Relaxed structures from a DFT study of an ordered monolayer of the thiol C11H25NS (R-SH → RS* + H*, R = 11-aminoundecyl, H* on a surface anion) on bare α-Al2O3(0001)

They can include metastable forms, forms that only their symmetry keeps from distorting, and reference structures, such as a clean host or a free molecule. Many lattices were held, and may come from another functional. Learned potentials proposed many of the starting structures, and made any amorphous part.

A free molecule (11 C, 25 H, 1 N and 1 S atoms), relaxed in rev-vdW-DF2:
38
pbc="F F F"
S 0.496 -0.244 -8.133
C -0.457 -0.106 -6.581
C 0.393 -0.132 -5.315
C -0.453 -0.068 -4.041
C 0.387 -0.084 -2.763
C -0.448 -0.02 -1.485
C 0.394 -0.031 -0.209
C -0.437 0.028 1.072
C 0.407 0.021 2.346
C -0.422 0.079 3.629
C 0.429 0.074 4.898
C -0.401 0.12 6.177
N 0.471 0.151 7.357
H 1.213 0.891 -7.973
H -1.082 0.8 -6.619
H -1.139 -0.971 -6.606
H 1.097 0.72 -5.332
H 1.013 -1.045 -5.312
H -1.158 -0.921 -4.025
H -1.076 0.845 -4.057
H 1.01 -0.998 -2.748
H 1.094 0.767 -2.782
H -1.073 0.893 -1.502
H -1.153 -0.872 -1.465
H 1.022 -0.943 -0.194
H 1.097 0.823 -0.228
H -1.138 -0.828 1.093
H -1.068 0.938 1.057
H 1.107 0.877 2.325
H 1.038 -0.888 2.36
H -1.051 0.989 3.614
H -1.122 -0.777 3.649
H 1.122 0.934 4.895
H 1.061 -0.835 4.911
H -1.007 1.043 6.184
H -1.117 -0.73 6.172
H 1.027 -0.706 7.413
H -0.077 0.203 8.218

A free molecule (11 C, 25 H, 1 N and 1 S atoms), relaxed in rev-vdW-DF2:
38
pbc="F F F"
S -0.521 -0.23 -8.114
C 0.437 -0.04 -6.572
C -0.394 -0.133 -5.298
C 0.459 -0.024 -4.032
C -0.366 -0.104 -2.747
C 0.474 0.005 -1.475
C -0.356 -0.074 -0.194
C 0.477 0.039 1.083
C -0.362 -0.042 2.359
C 0.461 0.068 3.643
C -0.386 -0.014 4.913
C 0.44 0.092 6.2
N -0.307 0.019 7.458
H -1.306 0.857 -7.942
H 1.177 -0.857 -6.612
H 1 0.906 -6.609
H -0.952 -1.086 -5.297
H -1.154 0.67 -5.3
H 1.218 -0.829 -4.03
H 1.022 0.928 -4.047
H -1.127 0.699 -2.753
H -0.928 -1.057 -2.734
H 1.036 0.959 -1.489
H 1.235 -0.797 -1.468
H -0.916 -1.028 -0.181
H -1.119 0.728 -0.204
H 1.24 -0.762 1.095
H 1.036 0.994 1.073
H -0.923 -0.995 2.366
H -1.124 0.76 2.345
H 1.222 -0.734 3.658
H 1.022 1.022 3.637
H -1.145 0.792 4.904
H -0.947 -0.967 4.923
H 1.199 -0.71 6.212
H 1.001 1.043 6.197
H -0.822 -0.863 7.521
H -1 0.768 7.51

A free molecule (11 C, 25 H, 1 N and 1 S atoms), relaxed in rev-vdW-DF2:
38
pbc="F F F"
S 0.746 -0.012 -8.019
C -0.352 0.053 -6.554
C 0.498 -0.01 -5.289
C -0.353 0.036 -4.019
C 0.476 -0.029 -2.736
C -0.373 0.014 -1.466
C 0.449 -0.049 -0.179
C -0.403 -0.002 1.089
C 0.417 -0.065 2.377
C -0.435 -0.019 3.645
C 0.389 -0.087 4.93
C -0.463 -0.025 6.193
N 0.379 -0.128 7.391
H -0.223 0.052 -8.958
H -0.934 0.987 -6.579
H -1.051 -0.797 -6.587
H 1.1 -0.936 -5.297
H 1.214 0.832 -5.286
H -1.073 -0.803 -4.031
H -0.958 0.962 -4.016
H 1.197 0.811 -2.723
H 1.084 -0.953 -2.74
H -1.094 -0.826 -1.48
H -0.981 0.939 -1.465
H 1.171 0.79 -0.165
H 1.055 -0.975 -0.178
H -1.126 -0.841 1.075
H -1.01 0.922 1.087
H 1.138 0.775 2.393
H 1.024 -0.99 2.38
H -1.158 -0.857 3.628
H -1.041 0.907 3.643
H 0.986 -1.015 4.951
H 1.113 0.751 4.944
H -1.163 -0.878 6.201
H -1.086 0.896 6.162
H 1.028 0.662 7.438
H -0.187 -0.095 8.241

A slab (8 Al, 11 C, 25 H, 1 N, 12 O and 1 S atoms), relaxed in rev-vdW-DF2 with the first 5 atoms held:
58
Lattice="4.4914 -1.5559 0 -0.8983 4.6676 0 0 0 42" pbc="T T F"
Al 0.001 0 1
O 2.917 -0.966 1.137
O 1.299 1.069 1.137
O 3.871 1.453 1.137
Al 0.899 2.593 2.002
Al 2.694 0.518 2.299
O -0.217 1.625 3.304
O 2.298 2.109 3.306
O 0.611 4.044 3.286
Al 0.005 0.001 4.181
Al 0.895 2.586 4.639
O 3.067 -1.049 5.488
O 1.105 0.933 5.509
O -0.611 3.247 5.516
Al 2.71 0.556 6.443
Al 3.502 3.113 6.777
O 4.038 -0.021 7.619
O 2.365 1.99 7.597
O 1.429 -0.478 7.881
Al 0.853 2.435 8.353
H 1.459 0.092 8.713
S 0.787 1.644 10.42
H 3.171 2.05 10.705
C 2.275 2.243 11.314
H 2.181 3.331 11.447
H 2.526 0.463 12.512
C 2.399 1.55 12.665
H 0.015 3.518 12.888
H 1.463 1.679 13.239
C 3.576 2.098 13.47
H 4.351 -1.477 13.594
H 3.868 0.355 14.722
C 3.726 1.446 14.844
H 1.336 3.449 15.09
H 2.785 1.566 15.414
C 0.393 3.575 15.656
H 1.152 0.001 15.763
H 0.687 1.855 16.939
C 0.544 2.949 17.042
H 2.641 3.409 17.28
H -0.399 3.075 17.607
C 1.699 3.535 17.847
H 2.452 -0.04 17.947
H 2.01 1.825 19.137
C 1.858 2.917 19.236
H 0.357 0.284 19.459
H 0.916 3.039 19.804
C 3.91 -1.151 20.033
H 3.756 -0.059 20.128
H 3.357 1.813 21.334
C 3.187 2.902 21.422
H 1.682 0.287 21.607
H 2.254 3.025 22.005
C 0.754 0.403 22.192
H 0.58 1.493 22.307
N 0.956 -0.286 23.481
H 1.733 0.149 23.986
H -0.772 4.512 24.068

A slab (8 Al, 11 C, 25 H, 1 N, 12 O and 1 S atoms), relaxed in rev-vdW-DF2 with the first 5 atoms held:
58
Lattice="4.4914 -1.5559 0 -0.8983 4.6676 0 0 0 42" pbc="T T F"
Al 0.001 0 1
O 2.917 -0.966 1.137
O 1.299 1.069 1.137
O 3.871 1.453 1.137
Al 0.899 2.593 2.002
Al 2.694 0.518 2.3
O -0.218 1.625 3.304
O 2.297 2.108 3.307
O 0.609 4.044 3.286
Al 0.004 0.001 4.182
Al 0.894 2.585 4.638
O 3.066 -1.048 5.489
O 1.1 0.932 5.508
O -0.609 3.246 5.516
Al 2.71 0.556 6.435
Al 3.498 3.115 6.783
O 4.028 -0.022 7.636
O 2.354 1.983 7.575
O 1.416 -0.483 7.885
Al 0.851 2.433 8.352
H 1.492 0.09 8.71
S 1.345 1.782 10.408
H 3.488 -0.271 10.808
C -0.213 1.777 11.392
H -0.508 2.826 11.548
H 0.213 0.003 12.548
C -0.031 1.066 12.729
H 2.009 1.641 13.142
H 3.478 -0.483 13.24
C 1.023 1.69 13.639
H 0.801 2.768 13.764
H 1.277 -0.063 14.883
C 1.117 1.025 15.011
H 3.199 1.491 15.336
H 0.151 1.127 15.543
C 2.238 1.596 15.875
H 2.083 2.686 16
H 2.501 -0.149 17.129
C 2.358 0.943 17.251
H -0.038 2.945 17.526
H 1.406 1.062 17.803
C 3.505 1.509 18.084
H 3.363 2.601 18.202
H 3.793 -0.223 19.35
C 3.647 0.869 19.464
H 1.25 2.887 19.701
H 2.703 0.989 20.028
C 0.31 3.006 20.274
H 0.161 4.098 20.38
H 0.647 1.289 21.558
C 0.476 2.377 21.656
H 2.565 2.867 21.864
H -0.461 2.494 22.235
C 1.63 2.983 22.44
H 2.358 -0.595 22.559
N 1.814 2.287 23.728
H 2.585 2.719 24.246
H 0.977 2.414 24.305

A slab (8 Al, 11 C, 25 H, 1 N, 12 O and 1 S atoms), relaxed in rev-vdW-DF2 with the first 5 atoms held:
58
Lattice="4.4914 -1.5559 0 -0.8983 4.6676 0 0 0 42" pbc="T T F"
Al 0.001 0 1
O 2.917 -0.966 1.137
O 1.299 1.069 1.137
O 3.871 1.453 1.137
Al 0.899 2.593 2.002
Al 2.697 0.517 2.3
O -0.213 1.617 3.286
O 2.296 2.109 3.305
O 0.619 4.045 3.306
Al 4.489 -1.553 4.18
Al 0.907 2.592 4.639
O 3.132 -1.067 5.51
O 1.088 0.957 5.515
O 3.868 1.622 5.489
Al 2.656 0.512 6.445
Al -0.855 4.588 6.775
O 1.583 -0.502 7.598
O 2.489 1.951 7.617
O 4.195 -0.082 7.883
Al 1.057 2.635 8.348
H 3.704 -0.376 8.721
S 1.853 3 10.388
H 0.908 -0.092 10.65
C 1.717 -0.455 11.299
H 2.367 0.407 11.513
H -0.474 2.846 12.364
C 0.261 3.638 12.594
H 4.189 -1.016 12.868
H 1.071 3.154 13.169
C 0.512 0.064 13.444
H 1.258 0.863 13.621
H 2.804 1.909 14.627
C 3.57 2.69 14.789
H 3.06 -0.361 15.053
H -0.107 3.757 15.357
C 3.875 -0.846 15.623
H 0.154 1.494 15.765
H 1.67 2.61 16.854
C 2.448 3.387 16.988
H 1.953 0.353 17.225
H 3.26 2.902 17.563
C 2.769 -0.126 17.8
H 3.544 0.655 17.923
H 0.559 3.361 19.053
C 2.244 -0.537 19.174
H 0.878 1.119 19.395
H 3.054 -1.024 19.749
C 1.686 0.634 19.976
H 2.474 1.403 20.09
H -0.551 4.158 21.246
C 1.152 0.242 21.353
H -0.188 1.92 21.537
H 1.955 -0.243 21.941
C 0.605 1.431 22.129
H 1.411 2.181 22.267
N -0.001 0.997 23.402
H 4.133 0.255 23.91
H 0.722 0.583 23.998

A slab (24 Al, 22 C, 50 H, 2 N, 36 O and 2 S atoms), relaxed in rev-vdW-DF2 with the first 15 atoms held:
136
Lattice="2.6948 7.7793 0 -5.3896 6.2234 0 0 0 42" pbc="T T F"
Al -0.897 4.668 1
Al -5.389 6.224 1
Al -1.796 9.335 1
O -0.621 3.009 1.137
O -2.472 5.258 1.137
O 0.401 5.737 1.137
O -4.091 7.293 1.137
O -1.519 7.677 1.137
O 1.121 8.369 1.137
O -3.37 9.925 1.137
O -0.498 10.404 1.137
O -2.417 12.344 1.137
Al 0.899 2.594 2.002
Al -3.592 4.149 2.002
Al 0.001 7.261 2.002
Al -1.793 2.071 2.301
Al 1.794 5.189 2.3
Al -2.694 6.747 2.301
O -0.227 1.627 3.302
O -2.188 3.687 3.295
O 0.621 4.046 3.284
O -3.882 5.598 3.305
O -1.13 6.281 3.322
O 1.413 6.787 3.315
O -3.099 8.329 3.278
O -0.283 8.733 3.326
O -1.999 10.95 3.3
Al 0.005 0.024 4.226
Al -0.862 4.653 4.193
Al -1.836 9.309 4.209
Al -3.587 4.152 4.511
Al 0.889 2.592 4.662
Al -0.012 7.282 4.667
O -0.649 3.252 5.494
O 0.224 5.637 5.476
O -4.275 7.191 5.493
O -1.526 7.94 5.497
O 1.33 8.235 5.545
O -3.175 9.828 5.454
O -2.399 5.095 5.649
O -0.646 10.442 5.616
O -2.363 12.519 5.583
Al -1.742 2.042 6.521
Al -3.618 11.331 6.47
Al -2.706 6.838 6.615
Al -0.823 4.756 6.819
Al 0.01 0.129 6.88
Al -1.804 9.348 6.885
Al -3.641 4.224 7.078
O 0.646 4.247 7.632
O -1.246 6.286 7.597
O -0.232 8.942 7.645
O -2.21 10.946 7.632
O -0.355 1.662 7.683
O -2.05 3.633 7.733
O -3.886 5.83 7.687
O -2.958 8.287 7.702
O 1.519 6.754 7.83
Al -4.453 8.892 8.42
Al -0.182 7.384 8.455
H 1.972 6.288 8.576
H -1.913 3.357 8.667
H -1.276 5.089 9.943
H -2.603 6.242 10.255
S 0.755 3.311 10.525
C -1.636 5.868 10.631
S -0.399 7.25 10.625
H -5.179 6.388 11.105
H -2.351 3.321 11.281
H -3.278 7.868 11.653
H -0.954 1.32 11.77
H -3.716 4.349 11.763
C -4.3 8.252 11.797
C 0.06 0.907 11.914
C -2.687 4.053 12.044
C -1.754 5.266 12.019
H -0.747 4.956 12.352
H -2.107 6.03 12.737
H -4.29 8.836 12.734
H -3.266 12.259 12.716
H -0.582 9.172 12.779
H 0.849 7.141 13.213
H -1.932 10.206 13.246
C -5.255 6.45 13.288
C -2.688 3.377 13.415
H -4.217 6.119 13.487
C 1.878 6.821 13.457
C -0.895 9.93 13.521
H -1.648 3.085 13.666
H -0.093 0.986 14.063
H -2.985 4.119 14.183
H 1.408 4.196 14.329
H -1.25 7.267 14.381
H 0.003 5.21 14.674
H -2.718 8.207 14.672
C 1.903 6.229 14.867
C -0.879 9.321 14.923
C 1.032 4.981 15.014
C -1.69 8.033 15.047
H -2.445 12.204 15.148
H 0.17 9.117 15.218
H 1.566 6.998 15.59
H -1.259 10.066 15.649
H 0.677 2.358 15.889
H -2.013 5.417 15.907
H -0.821 3.268 16.11
H -3.531 6.293 16.133
C 0.976 4.426 16.438
C 0.191 3.117 16.534
C -1.756 7.484 16.473
C -2.516 6.16 16.557
H -3.383 10.483 16.81
H -0.735 7.348 16.876
H 0.521 5.182 17.107
H -2.243 8.231 17.131
H -0.141 0.496 17.342
H -2.808 3.531 17.358
H 1.012 9.119 17.548
H -1.658 12.16 17.53
C -0.675 1.224 17.986
C 0.065 2.561 17.953
C -3.351 4.25 17.996
C -2.622 5.59 17.972
H -1.615 5.468 18.41
H -4.313 8.659 18.388
H -0.465 3.289 18.596
H -3.155 6.311 18.623
H 1.72 6.44 18.787
N 1.172 7.122 19.32
H -1.155 10.543 19.341
C 1.875 8.413 19.384
N -0.707 11.463 19.352
H 0.186 0.572 19.856
H 1.274 9.1 20.006
H -1.269 12.06 19.966
H 1.029 6.728 20.252

A slab (24 Al, 22 C, 50 H, 2 N, 36 O and 2 S atoms), relaxed in rev-vdW-DF2 with the first 15 atoms held:
136
Lattice="1.7966 12.4468 0 -4.4914 1.5559 0 0 0 42" pbc="T T F"
Al -4.49 1.556 1
Al -0.897 4.668 1
Al -1.796 9.335 1
O -1.574 0.59 1.137
O -3.192 2.625 1.137
O -0.621 3.009 1.137
O -2.472 5.258 1.137
O 0.401 5.737 1.137
O -1.519 7.677 1.137
O 1.121 8.369 1.137
O -0.498 10.404 1.137
O -2.417 12.344 1.137
Al -3.592 4.149 2.002
Al 0.001 7.261 2.002
Al -0.897 11.929 2.002
Al -1.798 2.065 2.298
Al -2.687 6.755 2.299
Al 0.895 9.85 2.308
O -0.199 1.617 3.303
O -2.164 3.668 3.322
O -3.865 5.594 3.308
O -1.129 6.275 3.3
O -3.103 8.33 3.3
O -0.299 8.708 3.29
O -2.015 10.968 3.3
O 0.498 11.449 3.294
O -1.181 13.401 3.307
Al -0.869 4.691 4.204
Al -1.808 9.341 4.213
Al 1.781 12.42 4.194
Al -3.567 4.139 4.542
Al -0.003 7.299 4.653
Al -0.911 11.896 4.663
O -1.401 0.493 5.484
O 0.161 5.638 5.514
O -1.543 7.863 5.497
O -3.182 9.833 5.486
O -0.673 10.269 5.494
O -2.401 12.592 5.529
O -3.351 2.586 5.582
O -0.535 3.181 5.553
O -2.324 5.119 5.585
Al -1.763 2.044 6.484
Al -2.738 6.837 6.487
Al 0.881 9.812 6.577
Al -0.863 4.677 6.848
Al -1.788 9.336 6.83
Al 1.706 12.375 6.806
Al -3.587 4.127 7.281
O -0.393 1.491 7.649
O -2.965 8.24 7.638
O -2.974 1.081 7.744
O -2.008 3.53 7.66
O -3.812 5.8 7.654
O -0.283 8.867 7.687
O -2.187 10.866 7.673
O 0.606 11.318 7.67
O -1.261 6.235 7.781
Al -0.899 11.742 8.438
Al 0.149 7.372 8.47
H -2.917 1.608 8.578
H -1.783 6.084 8.609
H -0.74 0.879 10.013
S -0.083 6.806 10.592
S -1.057 12.193 10.578
C -1.291 0.673 10.945
H -1.092 9.031 10.88
H -2.195 2.64 11.018
H 0.259 3.018 11.366
C -0.626 8.292 11.551
H 1.275 9.296 11.608
H 1.136 12.458 11.559
C -1.619 1.966 11.682
C -0.379 2.689 12.211
H -1.417 7.925 12.227
C 0.537 8.898 12.326
H -2.29 1.732 12.531
H -1.295 4.634 12.472
H -0.486 10.761 12.72
H 0.232 1.979 12.803
H -3.34 6.486 12.93
H 1.058 8.102 12.891
C -0.741 3.893 13.08
H -2.479 12.574 13.162
C 0.104 10.014 13.28
C 0.468 4.568 13.724
H -1.437 3.562 13.877
C 1.297 10.703 13.947
H -0.458 6.498 14.046
H -0.574 9.606 14.054
H 0.353 12.64 14.158
H -3.452 5.376 14.308
H -3.481 2.053 14.621
C 0.083 5.733 14.636
H -2.488 8.284 14.579
H -2.644 11.532 14.576
C 0.91 11.919 14.788
C -3.215 7.936 15.339
C -4.176 1.727 15.421
H -0.639 5.377 15.397
H 0.348 8.309 15.637
H 0.202 11.609 15.582
H -0.614 2.111 15.67
H -2.68 7.172 15.934
H -1.808 13.445 16.029
H -2.644 3.947 16.113
C 0.886 7.552 16.239
H -1.685 10.099 16.164
C -0.055 1.378 16.284
C -3.334 3.62 16.916
C -2.412 9.768 16.932
H 0.161 7.212 17.004
H -0.758 1.063 17.082
H 0.221 3.996 17.181
H 1.136 10.149 17.166
H -2.767 2.887 17.522
H -1.793 5.841 17.595
H -1.878 9.024 17.553
H -0.884 11.936 17.666
C -3.7 4.822 17.787
C -2.814 10.968 17.791
C -2.48 5.512 18.396
C -1.618 11.663 18.448
H 0.107 2.937 18.592
H -3.402 7.451 18.645
H 0.96 9.088 18.571
H -2.38 13.567 18.625
H -1.914 4.784 19.01
H -1.095 10.952 19.113
N -1.911 12.878 19.221
C -2.839 6.721 19.252
N -1.622 7.389 19.741
H -2.57 12.667 19.975
H -3.523 6.394 20.067
H -1.859 8.218 20.291
H -1.099 6.762 20.358

A slab (24 Al, 22 C, 50 H, 2 N, 36 O and 2 S atoms), relaxed in rev-vdW-DF2 with the first 15 atoms held:
136
Lattice="2.6948 7.7793 0 -5.3896 6.2234 0 0 0 42" pbc="T T F"
Al -0.897 4.668 1
Al -5.389 6.224 1
Al -1.796 9.335 1
O -0.621 3.009 1.137
O -2.472 5.258 1.137
O 0.401 5.737 1.137
O -4.091 7.293 1.137
O -1.519 7.677 1.137
O 1.121 8.369 1.137
O -3.37 9.925 1.137
O -0.498 10.404 1.137
O -2.417 12.344 1.137
Al 0.899 2.594 2.002
Al -3.592 4.149 2.002
Al 0.001 7.261 2.002
Al -1.795 2.078 2.3
Al -2.699 6.746 2.302
Al -3.587 11.404 2.301
O -0.233 1.614 3.314
O -2.206 3.66 3.283
O 0.602 4.074 3.322
O -3.863 5.6 3.292
O -1.097 6.275 3.303
O 1.404 6.792 3.306
O -3.071 8.341 3.309
O -0.287 8.708 3.302
O -2.016 10.97 3.289
Al -0.958 4.633 4.193
Al -5.351 6.206 4.201
Al -1.787 9.382 4.22
Al 0.01 7.263 4.503
Al 0.893 2.616 4.661
Al -3.597 4.152 4.695
O -4.295 7.181 5.447
O -0.63 3.272 5.492
O -2.251 5.184 5.499
O -3.157 9.824 5.468
O -0.667 10.293 5.499
O -2.444 12.58 5.507
O -1.413 7.81 5.589
O 0.24 5.815 5.71
O 1.209 8.203 5.657
Al -2.766 6.761 6.476
Al -3.525 11.345 6.538
Al -1.802 2.153 6.666
Al -5.294 6.308 6.846
Al -0.883 4.603 6.857
Al -1.798 9.386 6.891
Al 0.032 7.342 7.026
O -0.326 1.615 7.638
O 0.666 4.233 7.642
O -3.804 5.768 7.623
O -2.964 8.23 7.573
O -2.066 3.627 7.735
O -1.232 6.249 7.732
O -0.269 8.912 7.693
O -2.152 10.935 7.659
O 1.581 6.733 7.767
Al -3.611 4.173 8.402
Al -4.436 8.849 8.372
H -1.584 6.372 8.644
H 1.763 6.518 8.716
H -2.686 7.028 9.927
H -1.734 8.536 10.181
S -4.109 4.776 10.472
C -2.551 7.91 10.581
S -4.136 8.858 10.561
H 0.415 9.929 10.983
H -0.921 5.839 11.241
H -1.954 10.415 11.486
H -1.747 3.672 11.708
C -1.207 11.195 11.695
H -0.071 7.312 11.757
C 0.212 10.633 11.814
C -0.911 6.636 12.015
C -2.233 7.402 11.974
H -3.056 6.743 12.304
H 1.953 8.529 12.567
H -1.497 11.67 12.648
H 0.796 4.536 12.729
H -2.199 8.248 12.684
H -0.113 2.275 13.172
C 0.42 9.943 13.17
C -0.899 1.519 13.349
H 1.497 6.046 13.321
H -0.366 9.181 13.328
C -0.662 6.001 13.381
C 0.692 5.31 13.513
H -1.472 5.274 13.594
H -2.426 2.917 13.969
H -4.589 5.688 14.149
H -0.751 6.783 14.162
H -3.039 9.43 14.305
C -0.709 0.899 14.734
H -3.937 7.221 14.737
C 0.889 4.683 14.892
C -4.729 6.47 14.924
H 1.193 7.928 14.92
H -2.337 10.954 14.863
H 0.082 3.947 15.079
C -3.146 10.226 15.068
H -0.846 1.68 15.508
H -3.065 4.386 15.68
H 0.773 5.465 15.669
H -1.519 8.128 15.828
H -2.361 5.904 16.237
C -4.525 5.853 16.309
H -0.776 9.63 16.383
C -3.164 5.173 16.454
C -2.941 9.622 16.458
H -2.631 12.893 16.506
C -1.593 8.917 16.603
H -3.757 8.904 16.672
H -1.529 3.029 17.147
H -4.639 6.635 17.085
H -0.04 6.759 17.225
H -3.028 10.424 17.22
H -0.758 4.535 17.653
C -2.918 4.548 17.829
C -1.571 3.829 17.909
H 0.805 8.167 17.874
C -1.366 8.283 17.976
C -0.053 7.495 18.05
H -1.04 11.616 18.06
H -2.209 7.601 18.208
H -2.977 5.336 18.605
H -1.376 9.066 18.76
H 0.767 3.17 19.023
N 0.014 2.508 19.237
C -1.275 3.212 19.27
N 0.202 6.768 19.301
H -2.06 2.475 19.52
H -0.621 6.215 19.562
H 0.233 2.095 20.146
H -1.329 4.005 20.05
H 0.365 7.427 20.067

A slab (24 Al, 22 C, 50 H, 2 N, 36 O and 2 S atoms), relaxed in rev-vdW-DF2 with the first 15 atoms held:
136
Lattice="1.7966 12.4468 0 -4.4914 1.5559 0 0 0 42" pbc="T T F"
Al -4.49 1.556 1
Al -0.897 4.668 1
Al -1.796 9.335 1
O -1.574 0.59 1.137
O -3.192 2.625 1.137
O -0.621 3.009 1.137
O -2.472 5.258 1.137
O 0.401 5.737 1.137
O -1.519 7.677 1.137
O 1.121 8.369 1.137
O -0.498 10.404 1.137
O -2.417 12.344 1.137
Al -3.592 4.149 2.002
Al 0.001 7.261 2.002
Al -0.897 11.929 2.002
Al -1.793 2.082 2.3
Al -2.696 6.741 2.304
Al 0.898 9.85 2.296
O -0.223 1.62 3.306
O -2.199 3.674 3.295
O -3.881 5.598 3.301
O -1.123 6.295 3.305
O -3.094 8.338 3.296
O -0.283 8.717 3.299
O -2.004 10.953 3.302
O 0.514 11.442 3.305
O -1.176 13.375 3.297
Al -4.473 1.563 4.189
Al -0.906 4.674 4.194
Al -1.799 9.317 4.184
Al -0.888 11.911 4.589
Al -3.601 4.176 4.651
Al -0.008 7.248 4.651
O -3.371 2.53 5.499
O -0.664 3.235 5.499
O -2.296 5.139 5.547
O 0.224 5.62 5.486
O -1.511 7.907 5.527
O -3.194 9.84 5.49
O -0.671 10.304 5.532
O -2.379 12.558 5.517
O 0.393 12.904 5.509
Al -1.79 2.07 6.424
Al 0.931 9.867 6.43
Al -2.704 6.731 6.579
Al 0.004 0.058 6.813
Al -0.879 4.725 6.781
Al -1.862 9.299 6.773
O -0.419 1.602 7.594
O -2.963 1.202 7.674
O 0.595 4.223 7.664
O -1.282 6.218 7.679
O -2.965 8.237 7.658
O -0.267 8.871 7.738
O -2.186 10.855 7.66
O 0.676 11.318 7.673
Al -0.9 11.975 7.745
O -2.078 3.619 7.846
Al -3.752 4.205 8.394
Al 0.018 7.098 8.421
H -0.189 9.394 8.569
H -1.634 3.242 8.654
H -2.582 10.389 9.894
S 0.175 2.526 10.517
H -2.948 6.11 10.467
S -0.039 7.505 10.589
C -3.021 10.102 10.863
H 0.39 10.403 11.122
C -3.187 5.357 11.238
H -1.682 12.607 11.174
H -2.282 9.476 11.386
H -2.254 4.835 11.508
C 1.113 9.78 11.684
H -0.174 5.086 12.133
C -2.169 12.187 12.079
H -2.228 7.523 12.247
C -3.786 6.057 12.452
H 1.208 12.437 12.501
H 0.584 9.459 12.601
H -1.412 11.548 12.573
H -2.683 2.211 12.692
C -2.567 13.327 13.019
C -2.743 6.993 13.067
H 0.355 3.758 13.191
C -3.196 1.717 13.541
H 0.437 7.09 13.535
H -1.958 6.392 13.565
H -1.643 9.398 13.702
H 1.38 11.339 13.883
H -2.447 1.056 14.018
C -3.284 8.035 14.043
H 0.052 1.844 14.075
H -2.031 4.162 14.255
C -3.663 2.769 14.549
C -2.166 8.938 14.565
H 0.698 5.986 14.893
H 1.128 9.138 14.997
C -2.547 3.658 15.096
H -1.405 8.317 15.076
H -0.926 11.335 15.172
H -4.167 2.259 15.395
C -2.627 10.045 15.512
H -1.78 3.026 15.585
H -3.807 5.346 15.589
H -1.4 6.074 15.842
C -1.468 10.893 16.033
C -3.053 4.707 16.088
H -3.169 9.595 16.367
H -0.739 10.238 16.548
H -2.611 12.678 16.469
H -1.955 0.801 16.629
C -1.949 5.588 16.672
H -3.591 4.198 16.911
C -1.894 12.011 16.983
H -3.172 7.327 17.103
H -1.208 4.954 17.196
H -0.74 7.949 17.367
C -0.709 12.83 17.496
C -2.456 6.668 17.631
H -2.442 11.58 17.844
H -3.647 2.172 17.93
H -1.193 2.751 17.954
H -0.001 12.156 18.015
C -1.318 7.518 18.206
C -2.904 1.525 18.432
H -3.024 6.208 18.464
H -2.379 9.234 18.642
H -0.62 6.862 18.757
C -1.707 2.38 18.86
N -1.698 8.619 19.097
H -2.687 4.147 19.267
H -1.608 13.561 19.33
H -0.972 1.746 19.389
N -1.993 3.54 19.713
H -2.155 8.255 19.937
H -2.404 3.239 20.601

A slab (16 Al, 11 C, 25 H, 1 N, 24 O and 1 S atoms), relaxed in rev-vdW-DF2 with the first 10 atoms held:
78
Lattice="2.6948 7.7793 0 -4.4914 1.5559 0 0 0 42" pbc="T T F"
Al -4.49 1.556 1
Al -0.897 4.668 1
O -1.574 0.59 1.137
O -3.192 2.625 1.137
O -0.621 3.009 1.137
O -2.472 5.258 1.137
O 0.401 5.737 1.137
O -1.519 7.677 1.137
Al -3.592 4.149 2.002
Al 0.001 7.261 2.002
Al -1.791 2.083 2.303
Al 1.794 5.179 2.302
O -0.239 1.613 3.322
O -2.212 3.67 3.281
O 0.595 4.07 3.312
O -1.095 6.284 3.296
O 1.437 6.785 3.322
O -0.27 8.703 3.303
Al -4.446 1.563 4.237
Al -0.947 4.646 4.224
Al 0.024 7.255 4.516
Al 0.869 2.614 4.673
O -3.393 2.527 5.484
O -0.642 3.274 5.512
O -2.288 5.175 5.457
O 0.258 5.767 5.613
O -1.431 7.853 5.57
O 1.243 8.191 5.647
Al -2.699 6.639 6.52
Al -1.788 2.193 6.663
Al -4.421 1.735 6.88
Al -0.919 4.662 6.933
Al -0.039 7.322 7.086
O -1.292 6.266 7.647
O -2.955 1.156 7.674
O -0.357 1.668 7.685
O -2.129 3.643 7.691
O 0.636 4.27 7.687
O 1.567 6.739 7.713
Al 0.882 2.692 8.479
H 1.722 6.455 8.64
H -0.383 0.181 9.966
H -2.29 2.241 10.044
H -1.077 8.228 10.539
S 0.911 2.664 10.68
C -3.033 2.453 10.827
C -1.493 9.228 10.786
H 0.409 6.711 11.201
H -2.503 2.391 11.791
H 1.583 5.514 11.769
C 1.119 6.487 12.025
C 2.201 7.565 12.083
H -0.942 0.77 12.319
H -1.384 5.361 12.444
H -1.594 8.892 12.912
H -0.172 4.254 13.083
C -0.692 5.208 13.295
C 0.339 6.336 13.332
H -0.166 7.295 13.57
H -3.139 4.007 13.66
H 1.055 6.151 14.156
H -1.91 2.957 14.381
C -2.479 3.895 14.542
C -1.5 5.07 14.586
H -0.412 1.059 14.829
H -2.059 6.006 14.781
H -0.812 4.945 15.445
H -3.685 1.613 15.632
C 0.216 0.987 15.738
C -3.342 3.753 15.797
H 0.555 3.12 15.935
H 0.589 7.468 16.01
H -2.689 3.675 16.687
N 1.174 7.423 16.85
C -0.692 0.853 16.955
H -1.282 1.79 17.062
H 0.53 7.352 17.642
H -0.075 0.763 17.866
